Relaxed structures from a DFT study of SiH3OC(CH3)(CHC(CH3)(O)) adsorbed on Si-terminated PtSi(011) (axes b < a < c)

They can include metastable forms and reference structures, such as a clean host or a free molecule. Learned potentials proposed many of the starting structures, and made any amorphous part.

A slab (C5H10O2Pt48Si49), relaxed in rev-vdW-DF2 with the first 48 atoms held:
114
Lattice="13.2958 0 0 -5.9615 11.8844 0 0 0 25" pbc="T T F"
Si 6.135 1.099 6
Si 12.101 1.52 6
Si 1.321 4.07 6
Si 7.286 4.491 6
Si -3.494 7.041 6
Si 2.472 7.462 6
Si 4.988 10.012 6
Si -2.342 10.433 6
Pt 3.877 0.831 6.859
Pt 8.06 2.352 6.859
Pt -0.938 3.802 6.859
Pt 3.245 5.323 6.859
Pt 7.544 6.773 6.859
Pt -1.569 8.294 6.859
Pt 2.729 9.744 6.859
Pt 6.912 11.265 6.859
Pt 10.164 0.376 7.21
Pt 1.167 1.826 7.21
Pt 5.35 3.347 7.21
Pt 9.648 4.797 7.21
Pt 0.535 6.318 7.21
Pt 4.834 7.768 7.21
Pt -4.279 9.289 7.21
Pt 0.019 10.739 7.21
Si 7.906 0.108 8.069
Si 10.422 2.658 8.069
Si 3.091 3.079 8.069
Si 5.607 5.629 8.069
Si -1.723 6.051 8.069
Si 0.793 8.601 8.069
Si 6.758 9.022 8.069
Si -4.021 11.572 8.069
Si 4.608 0.151 9.099
Si 7.124 2.701 9.099
Si -0.206 3.122 9.099
Si 2.31 5.672 9.099
Si 8.275 6.093 9.099
Si -2.505 8.643 9.099
Si 3.461 9.065 9.099
Si 5.977 11.615 9.099
Pt 0.567 0.984 9.958
Pt 4.866 2.433 9.958
Pt 9.049 3.955 9.958
Pt 0.051 5.405 9.958
Pt 4.234 6.926 9.958
Pt 8.533 8.376 9.958
Pt -0.58 9.897 9.958
Pt 3.719 11.347 9.958
Pt 6.944 0.466 10.268
Pt 11.191 1.962 10.255
Pt 2.139 3.435 10.267
Pt 6.359 4.941 10.262
Pt -2.686 6.412 10.279
Pt 1.543 7.903 10.275
Pt 5.803 9.382 10.264
Pt -3.266 10.882 10.268
Si 8.937 1.657 11.043
Si 2.843 1.294 11.13
Si -1.959 4.269 11.085
Si 4.129 4.608 11.123
Si 6.508 7.24 11.132
Si -0.698 7.603 11.109
Si 1.691 10.205 11.116
Si 7.799 10.546 11.123
Si -0.427 1.212 12.281
Si 5.508 1.636 12.283
Si 8.037 4.209 12.29
Si 0.75 4.591 12.263
Si 3.237 7.164 12.289
Si 9.19 7.582 12.292
Si -1.579 10.138 12.295
Si 4.391 10.533 12.29
Pt 10.513 0.967 12.992
Pt 5.718 3.948 13.048
Pt -3.91 9.899 13.049
Pt 7.823 1.912 13.111
Pt 1.541 2.416 13.059
Pt 10.004 5.374 13.091
Pt 0.912 6.908 13.058
Pt 5.205 8.367 13.061
Pt 0.399 11.329 13.1
Pt 3.579 0.424 13.218
Pt -1.238 3.391 13.184
Pt 3.025 4.866 13.21
Pt 7.239 6.373 13.222
Pt -1.806 7.851 13.202
Pt 2.42 9.351 13.218
Pt 6.685 10.815 13.204
Si -1.01 5.686 13.986
Si 9.801 3.073 14.125
Si 2.649 11.695 14.089
Si 1.293 0.167 14.187
Si 3.818 2.712 14.186
Si 4.959 6.103 14.181
Si 7.493 8.665 14.18
Si 0.134 9.08 14.175
O 2.842 11.799 15.749
H -0.999 5.549 15.882
H 5.138 10.453 16.04
H 7.573 2.174 16.131
C 9.613 2.917 16.077
H 7.711 3.954 16.188
C 9.963 0.349 16.367
C 10.307 1.648 16.498
C 8.161 3.012 16.533
O 10.29 4.061 16.674
H -0.446 3.437 16.891
C 4.83 11.102 16.879
H 11.277 1.799 16.978
Si -1.467 4.519 16.962
H 5.73 11.456 17.396
H 8.123 2.973 17.633
H 4.234 10.48 17.565
H -1.461 5.273 18.244

A slab (C5H10O2Pt48Si49), relaxed in rev-vdW-DF2 with the first 48 atoms held:
114
Lattice="13.2958 0 0 -5.9615 11.8844 0 0 0 25" pbc="T T F"
Si 6.135 1.099 6
Si 12.101 1.52 6
Si 1.321 4.07 6
Si 7.286 4.491 6
Si -3.494 7.041 6
Si 2.472 7.462 6
Si 4.988 10.012 6
Si -2.342 10.433 6
Pt 3.877 0.831 6.859
Pt 8.06 2.352 6.859
Pt -0.938 3.802 6.859
Pt 3.245 5.323 6.859
Pt 7.544 6.773 6.859
Pt -1.569 8.294 6.859
Pt 2.729 9.744 6.859
Pt 6.912 11.265 6.859
Pt 10.164 0.376 7.21
Pt 1.167 1.826 7.21
Pt 5.35 3.347 7.21
Pt 9.648 4.797 7.21
Pt 0.535 6.318 7.21
Pt 4.834 7.768 7.21
Pt -4.279 9.289 7.21
Pt 0.019 10.739 7.21
Si 7.906 0.108 8.069
Si 10.422 2.658 8.069
Si 3.091 3.079 8.069
Si 5.607 5.629 8.069
Si -1.723 6.051 8.069
Si 0.793 8.601 8.069
Si 6.758 9.022 8.069
Si -4.021 11.572 8.069
Si 4.608 0.151 9.099
Si 7.124 2.701 9.099
Si -0.206 3.122 9.099
Si 2.31 5.672 9.099
Si 8.275 6.093 9.099
Si -2.505 8.643 9.099
Si 3.461 9.065 9.099
Si 5.977 11.615 9.099
Pt 0.567 0.984 9.958
Pt 4.866 2.433 9.958
Pt 9.049 3.955 9.958
Pt 0.051 5.405 9.958
Pt 4.234 6.926 9.958
Pt 8.533 8.376 9.958
Pt -0.58 9.897 9.958
Pt 3.719 11.347 9.958
Pt 6.953 0.472 10.267
Pt 11.174 1.956 10.26
Pt 2.141 3.44 10.258
Pt 6.361 4.939 10.259
Pt -2.686 6.428 10.261
Pt 1.546 7.906 10.274
Pt 5.804 9.387 10.267
Pt -3.27 10.88 10.266
Si -1.953 4.272 11.041
Si 2.847 1.296 11.118
Si 8.939 1.635 11.117
Si 4.127 4.611 11.123
Si 6.508 7.242 11.123
Si -0.688 7.596 11.119
Si 1.697 10.213 11.126
Si 7.795 10.55 11.125
Si -0.442 1.199 12.279
Si 5.525 1.649 12.289
Si 8.028 4.195 12.293
Si 0.732 4.612 12.284
Si 3.219 7.164 12.296
Si 9.201 7.586 12.281
Si -1.577 10.146 12.287
Si 4.373 10.554 12.295
Pt 1.538 2.421 13.028
Pt 5.714 3.958 13.047
Pt 10.03 5.378 12.999
Pt 5.208 8.37 13.041
Pt -3.906 9.888 13.046
Pt 0.397 11.356 13.048
Pt 10.513 0.976 13.083
Pt -1.236 3.391 13.109
Pt 0.88 6.899 13.094
Pt 3.572 0.422 13.202
Pt 7.841 1.913 13.21
Pt 3.02 4.871 13.211
Pt 7.248 6.372 13.206
Pt -1.788 7.86 13.214
Pt 2.412 9.323 13.207
Pt 6.682 10.815 13.208
Si 9.818 3.159 14.127
Si -1.07 5.685 14.091
Si 1.294 0.168 14.171
Si 3.801 2.708 14.17
Si 4.962 6.121 14.167
Si 7.484 8.663 14.167
Si 0.135 9.1 14.17
Si 2.669 11.621 14.151
O -1.045 5.429 15.743
H 6.746 2.509 15.937
H 1.168 3.934 15.947
C 9.871 3.413 16.085
H 9.75 5.587 16.094
H 8.175 4.782 16.219
C -0.931 4.163 16.302
C 11.335 3.295 16.422
C 9.23 4.724 16.531
O 9.241 2.273 16.691
H 11.589 2.32 16.844
C 0.452 3.878 16.785
Si 7.631 2.092 17.071
H 0.523 2.885 17.247
H 7.472 0.638 17.34
H 0.754 4.643 17.518
H 9.29 4.801 17.629
H 7.27 2.893 18.279

A slab (C5H10O2Pt48Si49), relaxed in rev-vdW-DF2 with the first 48 atoms held:
114
Lattice="13.2958 0 0 -5.9615 11.8844 0 0 0 25" pbc="T T F"
Si 6.135 1.099 6
Si 12.101 1.52 6
Si 1.321 4.07 6
Si 7.286 4.491 6
Si -3.494 7.041 6
Si 2.472 7.462 6
Si 4.988 10.012 6
Si -2.342 10.433 6
Pt 3.877 0.831 6.859
Pt 8.06 2.352 6.859
Pt -0.938 3.802 6.859
Pt 3.245 5.323 6.859
Pt 7.544 6.773 6.859
Pt -1.569 8.294 6.859
Pt 2.729 9.744 6.859
Pt 6.912 11.265 6.859
Pt 10.164 0.376 7.21
Pt 1.167 1.826 7.21
Pt 5.35 3.347 7.21
Pt 9.648 4.797 7.21
Pt 0.535 6.318 7.21
Pt 4.834 7.768 7.21
Pt -4.279 9.289 7.21
Pt 0.019 10.739 7.21
Si 7.906 0.108 8.069
Si 10.422 2.658 8.069
Si 3.091 3.079 8.069
Si 5.607 5.629 8.069
Si -1.723 6.051 8.069
Si 0.793 8.601 8.069
Si 6.758 9.022 8.069
Si -4.021 11.572 8.069
Si 4.608 0.151 9.099
Si 7.124 2.701 9.099
Si -0.206 3.122 9.099
Si 2.31 5.672 9.099
Si 8.275 6.093 9.099
Si -2.505 8.643 9.099
Si 3.461 9.065 9.099
Si 5.977 11.615 9.099
Pt 0.567 0.984 9.958
Pt 4.866 2.433 9.958
Pt 9.049 3.955 9.958
Pt 0.051 5.405 9.958
Pt 4.234 6.926 9.958
Pt 8.533 8.376 9.958
Pt -0.58 9.897 9.958
Pt 3.719 11.347 9.958
Pt 6.947 0.47 10.274
Pt 11.174 1.969 10.267
Pt 2.136 3.443 10.259
Pt 6.362 4.941 10.267
Pt -2.688 6.408 10.259
Pt 1.562 7.909 10.262
Pt 5.804 9.383 10.266
Pt -3.273 10.884 10.259
Si -0.694 7.598 11.041
Si 2.845 1.3 11.123
Si 8.942 1.64 11.126
Si -1.974 4.267 11.117
Si 4.129 4.608 11.123
Si 6.509 7.242 11.125
Si 1.71 10.219 11.119
Si 7.79 10.554 11.118
Si -0.43 1.221 12.289
Si 5.534 1.633 12.296
Si 8.046 4.184 12.295
Si 0.723 4.599 12.293
Si 3.229 7.168 12.282
Si 9.178 7.57 12.279
Si -1.594 10.149 12.283
Si 4.388 10.567 12.287
Pt 10.546 0.989 13.048
Pt 1.55 2.425 13.048
Pt 5.719 3.952 13.041
Pt 0.883 6.919 12.999
Pt 5.201 8.37 13.047
Pt -3.913 9.888 13.028
Pt 10.028 5.377 13.082
Pt -1.802 7.843 13.108
Pt 0.384 11.306 13.095
Pt 3.574 0.427 13.211
Pt 7.826 1.88 13.208
Pt -1.233 3.409 13.209
Pt 3.019 4.878 13.206
Pt 7.244 6.365 13.208
Pt 2.439 9.353 13.214
Pt 6.684 10.81 13.202
Si -1.005 5.734 14.125
Si 0.173 9.019 14.091
Si 1.29 0.155 14.17
Si 3.82 2.723 14.167
Si 9.764 3.14 14.151
Si 4.961 6.117 14.168
Si 7.478 8.659 14.172
Si 2.686 11.629 14.169
O -0.068 8.924 15.743
H -2.391 10.239 15.94
H -0.195 2.701 15.966
C -0.808 5.896 16.084
H 1.19 6.76 16.101
H 1.173 4.99 16.226
C -1.254 8.461 16.299
C -1.57 7.152 16.419
C 0.649 5.909 16.536
O -1.549 4.822 16.684
H -2.557 6.943 16.839
C -2.127 9.572 16.779
Si -0.99 3.305 17.081
H -3.051 9.193 17.233
H 11.075 2.507 17.326
H -1.582 10.183 17.516
H 0.688 5.998 17.634
H -0.139 3.35 18.307

A slab (C5H10O2Pt48Si49), relaxed in rev-vdW-DF2 with the first 48 atoms held:
114
Lattice="13.2958 0 0 -5.9615 11.8844 0 0 0 25" pbc="T T F"
Si 6.135 1.099 6
Si 12.101 1.52 6
Si 1.321 4.07 6
Si 7.286 4.491 6
Si -3.494 7.041 6
Si 2.472 7.462 6
Si 4.988 10.012 6
Si -2.342 10.433 6
Pt 3.877 0.831 6.859
Pt 8.06 2.352 6.859
Pt -0.938 3.802 6.859
Pt 3.245 5.323 6.859
Pt 7.544 6.773 6.859
Pt -1.569 8.294 6.859
Pt 2.729 9.744 6.859
Pt 6.912 11.265 6.859
Pt 10.164 0.376 7.21
Pt 1.167 1.826 7.21
Pt 5.35 3.347 7.21
Pt 9.648 4.797 7.21
Pt 0.535 6.318 7.21
Pt 4.834 7.768 7.21
Pt -4.279 9.289 7.21
Pt 0.019 10.739 7.21
Si 7.906 0.108 8.069
Si 10.422 2.658 8.069
Si 3.091 3.079 8.069
Si 5.607 5.629 8.069
Si -1.723 6.051 8.069
Si 0.793 8.601 8.069
Si 6.758 9.022 8.069
Si -4.021 11.572 8.069
Si 4.608 0.151 9.099
Si 7.124 2.701 9.099
Si -0.206 3.122 9.099
Si 2.31 5.672 9.099
Si 8.275 6.093 9.099
Si -2.505 8.643 9.099
Si 3.461 9.065 9.099
Si 5.977 11.615 9.099
Pt 0.567 0.984 9.958
Pt 4.866 2.433 9.958
Pt 9.049 3.955 9.958
Pt 0.051 5.405 9.958
Pt 4.234 6.926 9.958
Pt 8.533 8.376 9.958
Pt -0.58 9.897 9.958
Pt 3.719 11.347 9.958
Pt 6.952 0.474 10.267
Pt 11.173 1.967 10.266
Pt 2.138 3.443 10.267
Pt 6.36 4.927 10.26
Pt -2.673 6.411 10.259
Pt 1.546 7.91 10.259
Pt 5.796 9.399 10.262
Pt -3.269 10.877 10.274
Si 6.529 7.243 11.041
Si 2.845 1.3 11.126
Si 8.943 1.637 11.125
Si -1.967 4.267 11.118
Si 4.125 4.606 11.117
Si -0.687 7.582 11.123
Si 1.694 10.213 11.123
Si 7.794 10.567 11.119
Si -0.43 1.232 12.287
Si 5.52 1.641 12.295
Si 8.04 4.17 12.279
Si 0.711 4.62 12.288
Si 3.214 7.166 12.293
Si 9.213 7.582 12.283
Si -1.596 10.135 12.296
Si 4.386 10.556 12.282
Pt 10.537 0.974 13.046
Pt 1.544 2.442 13.048
Pt 10.02 5.392 13.028
Pt 0.9 6.929 13.047
Pt 5.215 8.348 12.999
Pt 0.394 11.341 13.041
Pt 5.698 3.947 13.083
Pt 7.245 6.362 13.108
Pt -3.935 9.869 13.094
Pt 3.559 0.41 13.207
Pt 7.83 1.901 13.208
Pt -1.242 3.393 13.202
Pt 3.027 4.884 13.21
Pt -1.794 7.843 13.211
Pt 2.434 9.343 13.206
Pt 6.693 10.831 13.214
Si 5.004 6.13 14.126
Si 7.411 8.655 14.092
Si 1.283 0.187 14.169
Si 3.817 2.707 14.152
Si 9.775 3.139 14.172
Si -1.013 5.679 14.17
Si 0.148 9.092 14.167
Si 2.67 11.634 14.168
O 7.436 8.396 15.743
H 1.934 5.486 15.949
H 9.653 6.906 15.936
C 5.06 6.379 16.085
H 4.938 8.553 16.099
H 3.364 7.745 16.229
C 7.554 7.128 16.298
C 6.525 6.258 16.418
C 4.421 7.689 16.537
O 4.431 5.237 16.688
H 6.78 5.282 16.836
C 8.938 6.842 16.776
Si 2.823 5.058 17.076
H 9.013 5.846 17.229
H 2.66 3.603 17.335
H 9.242 7.603 17.513
H 4.485 7.765 17.634
H 2.47 5.853 18.291

A slab (C5H10O2Pt48Si49), relaxed in rev-vdW-DF2 with the first 48 atoms held:
114
Lattice="13.2958 0 0 -5.9615 11.8844 0 0 0 25" pbc="T T F"
Si 6.135 1.099 6
Si 12.101 1.52 6
Si 1.321 4.07 6
Si 7.286 4.491 6
Si -3.494 7.041 6
Si 2.472 7.462 6
Si 4.988 10.012 6
Si -2.342 10.433 6
Pt 3.877 0.831 6.859
Pt 8.06 2.352 6.859
Pt -0.938 3.802 6.859
Pt 3.245 5.323 6.859
Pt 7.544 6.773 6.859
Pt -1.569 8.294 6.859
Pt 2.729 9.744 6.859
Pt 6.912 11.265 6.859
Pt 10.164 0.376 7.21
Pt 1.167 1.826 7.21
Pt 5.35 3.347 7.21
Pt 9.648 4.797 7.21
Pt 0.535 6.318 7.21
Pt 4.834 7.768 7.21
Pt -4.279 9.289 7.21
Pt 0.019 10.739 7.21
Si 7.906 0.108 8.069
Si 10.422 2.658 8.069
Si 3.091 3.079 8.069
Si 5.607 5.629 8.069
Si -1.723 6.051 8.069
Si 0.793 8.601 8.069
Si 6.758 9.022 8.069
Si -4.021 11.572 8.069
Si 4.608 0.151 9.099
Si 7.124 2.701 9.099
Si -0.206 3.122 9.099
Si 2.31 5.672 9.099
Si 8.275 6.093 9.099
Si -2.505 8.643 9.099
Si 3.461 9.065 9.099
Si 5.977 11.615 9.099
Pt 0.567 0.984 9.958
Pt 4.866 2.433 9.958
Pt 9.049 3.955 9.958
Pt 0.051 5.405 9.958
Pt 4.234 6.926 9.958
Pt 8.533 8.376 9.958
Pt -0.58 9.897 9.958
Pt 3.719 11.347 9.958
Pt 6.939 0.482 10.251
Pt 11.178 1.965 10.278
Pt 2.137 3.444 10.266
Pt 6.358 4.939 10.264
Pt -2.676 6.415 10.269
Pt 1.545 7.9 10.259
Pt 5.807 9.382 10.258
Pt -3.271 10.878 10.262
Si 1.717 10.214 11.047
Si 2.839 1.299 11.122
Si 8.942 1.647 11.105
Si -1.97 4.273 11.128
Si 4.126 4.609 11.124
Si 6.513 7.24 11.116
Si -0.691 7.578 11.117
Si 7.793 10.553 11.122
Si -0.449 1.223 12.298
Si 5.528 1.641 12.28
Si 8.053 4.207 12.284
Si 0.701 4.608 12.297
Si 3.229 7.141 12.28
Si 9.197 7.593 12.29
Si -1.613 10.14 12.292
Si 4.392 10.557 12.292
Pt 1.541 2.428 13.041
Pt 5.72 3.948 13.039
Pt 10.024 5.42 13.049
Pt 5.205 8.364 13.032
Pt 0.397 11.311 12.995
Pt 10.507 0.957 13.088
Pt 0.887 6.913 13.069
Pt 2.439 9.333 13.116
Pt -3.914 9.894 13.068
Pt 3.578 0.43 13.206
Pt 7.83 1.917 13.178
Pt -1.262 3.38 13.209
Pt 3.013 4.871 13.208
Pt 7.237 6.362 13.195
Pt -1.773 7.863 13.23
Pt 6.69 10.814 13.204
Si 0.198 9.096 14.1
Si 2.598 11.633 14.123
Si 1.298 0.184 14.175
Si 3.817 2.722 14.165
Si 9.755 3.142 14.169
Si -1.012 5.672 14.158
Si 4.96 6.106 14.172
Si 7.466 8.642 14.162
O 0.277 9.27 15.768
H 5.586 10.709 15.998
H 1.624 6.942 16.08
C 2.462 11.458 16.086
H 0.29 11.736 16.082
H 7.197 1.361 16.234
C 1.512 9.058 16.382
C 7.149 0.301 16.525
C 2.468 10.007 16.488
O 9.51 0.303 16.67
H 11.895 1.073 16.913
C 1.66 7.67 16.911
H 3.386 9.662 16.974
Si 5.109 11.721 16.99
H 2.606 7.542 17.453
H 7.078 0.234 17.623
H 0.821 7.434 17.584
H 5.204 11.122 18.357
